Relaxed structures: Fd-3m SrPd2(110) on F-43m SiC(110)

1 cell of SrPd2(110) on 3 of SiC(110), with [1-10] along [1-1-2]; the film is strained by −3.8% and −3.8% in the plane and +4.4% along its normal. The learned potential PET-MAD placed the film on the substrate, for up to three pairs of terminations. DFT then relaxed up to 6 Å on each side of the interface, with the rest of the substrate held and the rest of the film rigid, and the same atoms of each slab alone.

The interface (36 C, 20 Pd, 36 Si and 10 Sr atoms), relaxed in r2SCAN+rVV10:
102
Lattice="3.0762 4.3503 0 -6.1523 4.3503 0 0 0 44.8" pbc="T T F"
C -0.002 1.129 6.654
C -3.079 5.479 6.654
C -0.002 5.479 6.654
Si -1.542 1.952 6.891
Si -4.618 6.303 6.891
Si -1.542 6.303 6.891
Si -0.001 0.003 8.123
Si -3.077 4.353 8.123
Si -0.001 4.353 8.123
C -4.616 3.291 8.161
C -1.54 3.291 8.161
C 1.536 3.291 8.161
C -0.002 1.084 9.705
Si -1.539 2.173 9.731
Si 1.537 2.173 9.731
C -3.078 5.435 9.705
C -0.002 5.435 9.705
Si -1.539 6.523 9.731
Si -0.001 0.002 11.246
C -4.616 3.267 11.25
C -1.54 3.267 11.25
C 1.536 3.267 11.25
Si -3.077 4.353 11.246
Si -0.001 4.353 11.246
C 0 1.088 12.784
Si -1.538 2.175 12.784
Si 1.538 2.175 12.784
C -3.076 5.438 12.784
C 0 5.438 12.784
Si -1.538 6.525 12.784
Si 0 0 14.322
C -4.614 3.263 14.322
C -1.538 3.263 14.322
C 1.538 3.263 14.322
Si -3.076 4.35 14.322
Si 0 4.35 14.322
C 0 1.088 15.86
Si -1.538 2.175 15.86
Si 1.538 2.175 15.86
C -3.076 5.438 15.86
C 0 5.438 15.86
Si -1.538 6.525 15.86
Si 0 0 17.399
C -4.614 3.263 17.399
C -1.538 3.263 17.399
C 1.538 3.263 17.399
Si -3.076 4.35 17.399
Si 0 4.35 17.399
C 0 1.092 18.938
Si -1.54 2.178 18.941
Si 1.539 2.178 18.948
C -3.076 5.44 18.938
C 0 5.439 18.931
Si -1.537 6.526 18.933
Si -0.002 0.006 20.475
C -1.538 3.262 20.482
C 1.54 3.264 20.492
Si -3.079 4.346 20.468
Si 0.005 4.344 20.464
C -1.542 7.613 20.469
C 0 1.105 22.024
C 0.014 5.44 21.979
C -3.091 5.473 22.015
Si -1.524 6.497 21.998
Si -1.546 2.186 22.054
Si 1.528 2.213 22.079
Si -3.102 4.258 23.419
C -1.566 3.304 23.548
Si -0.042 4.36 23.527
C -1.506 7.556 23.512
Si -3.005 8.631 23.496
C 1.523 3.305 23.652
Pd -4.789 5.757 24.981
Pd -0.69 6.111 25.047
Sr -1.356 3.179 26.192
Sr 1.871 4.159 26.332
Pd -4.402 3.731 26.647
Pd -2.756 5.841 26.651
Pd 1.03 1.61 27.916
Pd -0.361 5.829 27.867
Sr -2.699 4.239 29.3
Pd -1.214 1.572 29.351
Pd 0.342 3.74 29.369
Sr -2.782 7.565 29.351
Pd 1.089 1.56 30.77
Pd -0.447 5.912 30.771
Sr -1.242 3.21 32.219
Pd -4.29 3.736 32.217
Sr 1.886 4.262 32.219
Pd -2.755 5.911 32.218
Pd 1.069 1.577 33.628
Pd -0.426 5.894 33.627
Pd -1.216 1.559 35.11
Pd 0.321 3.737 35.11
Sr -2.717 4.25 35.059
Sr -2.795 7.569 35.058
Pd 0.987 1.635 36.609
Pd -0.341 5.838 36.614
Pd -4.297 3.736 37.756
Pd -2.754 5.908 37.755
Sr -1.453 3.36 38.183
Sr 2.086 4.12 38.169

The strained slab of Fd-3m SrPd2(110) alone (20 Pd and 10 Sr atoms), relaxed in r2SCAN+rVV10:
30
Lattice="3.0762 4.3503 0 -6.1523 4.3503 0 0 0 26.88" pbc="T T F"
Pd 1.101 1.581 6.946
Pd -0.468 5.954 6.947
Sr -1.337 3.306 7.91
Sr 1.971 4.229 7.908
Pd -4.298 3.768 8.383
Pd -2.76 5.943 8.383
Pd 1.01 1.646 9.657
Pd -0.377 5.89 9.657
Sr -2.715 4.281 11.044
Sr -2.804 7.606 11.044
Pd -1.221 1.593 11.109
Pd 0.317 3.769 11.11
Pd 1.085 1.593 12.507
Pd -0.451 5.944 12.508
Sr -1.246 3.243 13.955
Pd -4.294 3.768 13.953
Sr 1.882 4.295 13.955
Pd -2.759 5.944 13.954
Pd 1.065 1.61 15.365
Pd -0.43 5.927 15.363
Pd -1.22 1.592 16.846
Pd 0.317 3.77 16.847
Sr -2.721 4.282 16.796
Sr -2.799 7.602 16.795
Pd 0.983 1.668 18.346
Pd -0.345 5.871 18.351
Pd -4.301 3.768 19.493
Pd -2.758 5.941 19.491
Sr -1.457 3.393 19.919
Sr 2.082 4.152 19.905

The interface (36 C, 20 Pd, 36 Si and 10 Sr atoms), relaxed in r2SCAN+rVV10:
102
Lattice="3.0762 4.3503 0 -6.1523 4.3503 0 0 0 46.08" pbc="T T F"
C -0.002 1.129 6.991
C -3.079 5.479 6.991
C -0.002 5.479 6.991
Si -1.542 1.952 7.229
Si -4.618 6.303 7.229
Si -1.542 6.303 7.229
Si -0.001 0.003 8.46
C -4.616 3.291 8.498
C -1.54 3.291 8.498
C 1.536 3.291 8.498
Si -3.077 4.353 8.46
Si -0.001 4.353 8.46
C -0.002 1.084 10.042
C -3.078 5.435 10.042
C -0.002 5.435 10.042
Si -1.539 2.173 10.069
Si 1.537 2.173 10.069
Si -1.539 6.523 10.069
Si -0.001 0.002 11.583
C -4.616 3.267 11.587
C -1.54 3.267 11.587
C 1.536 3.267 11.587
Si -3.077 4.353 11.583
Si -0.001 4.353 11.583
C 0 1.088 13.122
Si -1.538 2.175 13.122
Si 1.538 2.175 13.122
C -3.076 5.438 13.122
C 0 5.438 13.122
Si -1.538 6.525 13.122
Si 0 0 14.66
C -4.614 3.263 14.66
C -1.538 3.263 14.66
C 1.538 3.263 14.66
Si -3.076 4.35 14.66
Si 0 4.35 14.66
C 0 1.088 16.198
Si -1.538 2.175 16.198
Si 1.538 2.175 16.198
C -3.076 5.438 16.198
C 0 5.438 16.198
Si -1.538 6.525 16.198
Si 0 0 17.736
C -4.614 3.263 17.736
C -1.538 3.263 17.736
C 1.538 3.263 17.736
Si -3.076 4.35 17.736
Si 0 4.35 17.736
C -0.003 1.089 19.282
Si -1.54 2.173 19.277
Si 1.534 2.179 19.284
C -3.078 5.443 19.273
C -0.003 5.439 19.266
Si -1.541 6.529 19.272
Si -0.007 0.005 20.829
C -1.544 3.261 20.822
C 1.536 3.261 20.831
Si -3.082 4.343 20.794
Si -0.003 4.346 20.795
C -1.547 7.616 20.805
C -3.073 5.457 22.348
C -0.021 5.455 22.31
C -0.006 1.111 22.379
Si -1.545 2.175 22.381
Si 1.531 2.166 22.395
Si -1.545 6.54 22.36
Si -3.108 4.199 23.683
C -4.625 3.287 23.839
Si 0.026 4.296 23.774
C 1.55 3.278 23.865
Si -3.065 8.665 23.901
C -1.563 3.272 23.964
Pd -1.747 1.307 25.219
Pd 1.921 3.128 26.041
Pd -5.485 5.249 26.241
Sr -1.231 6.964 26.287
Sr -0.951 3.669 26.64
Pd 1.453 5.243 27.941
Pd -3.321 5.401 27.896
Pd -2.493 3.147 29.284
Pd -0.934 5.314 29.301
Sr -2.427 8.021 29.279
Sr 0.601 2.604 29.368
Pd -3.23 5.326 30.75
Pd 1.369 5.337 30.753
Pd 0.606 0.985 32.175
Pd 2.145 3.157 32.176
Sr -0.906 3.684 32.177
Sr -0.956 6.983 32.177
Pd -3.238 5.333 33.621
Pd 1.376 5.331 33.62
Sr 0.586 2.627 35.026
Pd -2.479 3.167 35.05
Pd -0.942 5.335 35.05
Sr -2.402 8.003 35.105
Pd 1.328 5.368 36.43
Pd -3.16 5.277 36.563
Pd 0.614 0.997 37.764
Pd 2.13 3.147 37.761
Sr -0.829 3.629 38.033
Sr -1.208 7.159 38.386
Pd 1.294 5.39 39.115

The strained slab of Fd-3m SrPd2(110) alone (20 Pd and 10 Sr atoms), relaxed in r2SCAN+rVV10:
30
Lattice="3.0762 4.3503 0 -6.1523 4.3503 0 0 0 26.88" pbc="T T F"
Pd 1.251 5.41 6.505
Sr -1.232 7.166 7.236
Sr -0.878 3.652 7.592
Pd 0.573 1.01 7.866
Pd 2.096 3.165 7.865
Pd -3.183 5.282 9.069
Pd 1.282 5.387 9.184
Sr -2.436 8.016 10.51
Sr 0.558 2.636 10.584
Pd -2.505 3.174 10.583
Pd -0.97 5.344 10.583
Pd -3.272 5.345 12.008
Pd 1.351 5.338 12.006
Pd 0.573 0.996 13.431
Pd 2.112 3.168 13.432
Sr -0.939 3.695 13.434
Sr -0.989 6.994 13.434
Pd -3.271 5.344 14.878
Pd 1.343 5.342 14.877
Sr 0.553 2.638 16.282
Pd -2.512 3.178 16.306
Pd -0.975 5.346 16.306
Sr -2.435 8.014 16.361
Pd 1.295 5.379 17.686
Pd -3.193 5.288 17.819
Pd 0.581 1.008 19.021
Pd 2.097 3.158 19.017
Sr -0.862 3.64 19.289
Sr -1.241 7.17 19.642
Pd 1.261 5.401 20.371

The interface (36 C, 20 Pd, 36 Si and 10 Sr atoms), relaxed in r2SCAN+rVV10:
102
Lattice="3.0762 4.3503 0 -6.1523 4.3503 0 0 0 44.8" pbc="T T F"
C -0.002 1.129 6.564
C -3.079 5.479 6.564
C -0.002 5.479 6.564
Si -1.542 1.952 6.802
Si -4.618 6.303 6.802
Si -1.542 6.303 6.802
Si -0.001 0.003 8.033
Si -3.077 4.353 8.033
Si -0.001 4.353 8.033
C -4.616 3.291 8.071
C -1.54 3.291 8.071
C 1.536 3.291 8.071
C -0.002 1.084 9.615
Si -1.539 2.173 9.642
Si 1.537 2.173 9.642
C -3.078 5.435 9.615
C -0.002 5.435 9.615
Si -1.539 6.523 9.642
Si -0.001 0.002 11.156
C -4.616 3.267 11.16
C -1.54 3.267 11.16
C 1.536 3.267 11.16
Si -3.077 4.353 11.156
Si -0.001 4.353 11.156
C 0 1.088 12.695
Si -1.538 2.175 12.695
Si 1.538 2.175 12.695
C -3.076 5.438 12.695
C 0 5.438 12.695
Si -1.538 6.525 12.695
Si 0 0 14.233
C -4.614 3.263 14.233
C -1.538 3.263 14.233
C 1.538 3.263 14.233
Si -3.076 4.35 14.233
Si 0 4.35 14.233
C 0 1.088 15.771
Si -1.538 2.175 15.771
Si 1.538 2.175 15.771
C -3.076 5.438 15.771
C 0 5.438 15.771
Si -1.538 6.525 15.771
Si 0 0 17.309
C -4.614 3.263 17.309
C -1.538 3.263 17.309
C 1.538 3.263 17.309
Si -3.076 4.35 17.309
Si 0 4.35 17.309
C -3.071 5.435 18.849
C 0.001 5.448 18.84
Si -4.607 6.522 18.846
Si -1.543 6.533 18.85
C 0.002 1.088 18.858
Si -1.533 2.178 18.852
Si 0.01 4.339 20.341
C -4.61 3.265 20.386
C -1.533 3.26 20.398
C 1.544 3.256 20.382
Si -6.148 4.349 20.403
Si -3.074 4.351 20.396
C -3.062 5.452 21.924
C 0.005 5.468 21.903
Si -4.599 6.507 21.938
Si -1.542 6.542 21.943
C 0.004 1.095 21.971
Si -1.527 2.185 21.971
Si 0.003 4.078 23.071
C -4.562 3.262 23.426
Si -3.046 8.582 23.445
C -1.547 3.285 23.531
C 1.55 3.265 23.455
Si -3.074 4.411 23.529
Pd -3.116 6.278 25.085
Sr -0.132 6.187 25.371
Pd -4.916 4.357 25.541
Sr 0.08 2.658 25.689
Pd -2.534 4.416 26.98
Pd 2.148 4.332 27.084
Pd -1.768 2.191 28.385
Pd -0.215 4.357 28.407
Sr -1.711 7.038 28.367
Sr -4.82 5.973 28.504
Pd -2.516 4.344 29.858
Pd 2.075 4.376 29.877
Sr -0.193 2.718 31.293
Pd -4.833 4.366 31.291
Sr -0.244 6.016 31.293
Pd -3.292 6.542 31.291
Pd -2.527 4.366 32.736
Pd 2.088 4.367 32.737
Pd -1.758 2.192 34.145
Pd -0.219 4.365 34.144
Sr -4.883 6.033 34.189
Sr -1.712 7.051 34.187
Pd -2.467 4.325 35.568
Pd 2.028 4.409 35.567
Pd -4.835 4.365 36.838
Pd -3.299 6.543 36.837
Sr -0.092 2.642 37.365
Sr -0.352 6.091 37.365
Pd 2.107 4.349 38.282
Pd -2.554 4.383 38.28

The strained slab of Fd-3m SrPd2(110) alone (20 Pd and 10 Sr atoms), relaxed in r2SCAN+rVV10:
30
Lattice="3.0762 4.3503 0 -6.1523 4.3503 0 0 0 26.88" pbc="T T F"
Sr 0.05 2.577 7.007
Sr -0.384 6.147 6.995
Pd -4.779 4.36 7.412
Pd -3.241 6.535 7.411
Pd -2.352 4.276 8.535
Pd 2.025 4.443 8.538
Pd -1.702 2.185 10.043
Pd -0.164 4.36 10.043
Sr -4.813 6.016 10.082
Sr -1.665 7.053 10.08
Pd -2.465 4.356 11.494
Pd 2.138 4.364 11.494
Sr -0.138 2.712 12.929
Pd -4.778 4.36 12.928
Sr -0.189 6.01 12.929
Pd -3.237 6.536 12.927
Pd -2.473 4.36 14.372
Pd 2.143 4.361 14.373
Pd -1.703 2.186 15.781
Pd -0.164 4.359 15.78
Sr -4.827 6.027 15.825
Sr -1.657 7.045 15.823
Pd -2.412 4.319 17.204
Pd 2.083 4.403 17.203
Pd -4.78 4.359 18.474
Pd -3.244 6.537 18.473
Sr -0.037 2.636 19.001
Sr -0.297 6.085 19.001
Pd 2.162 4.343 19.918
Pd -2.499 4.377 19.917
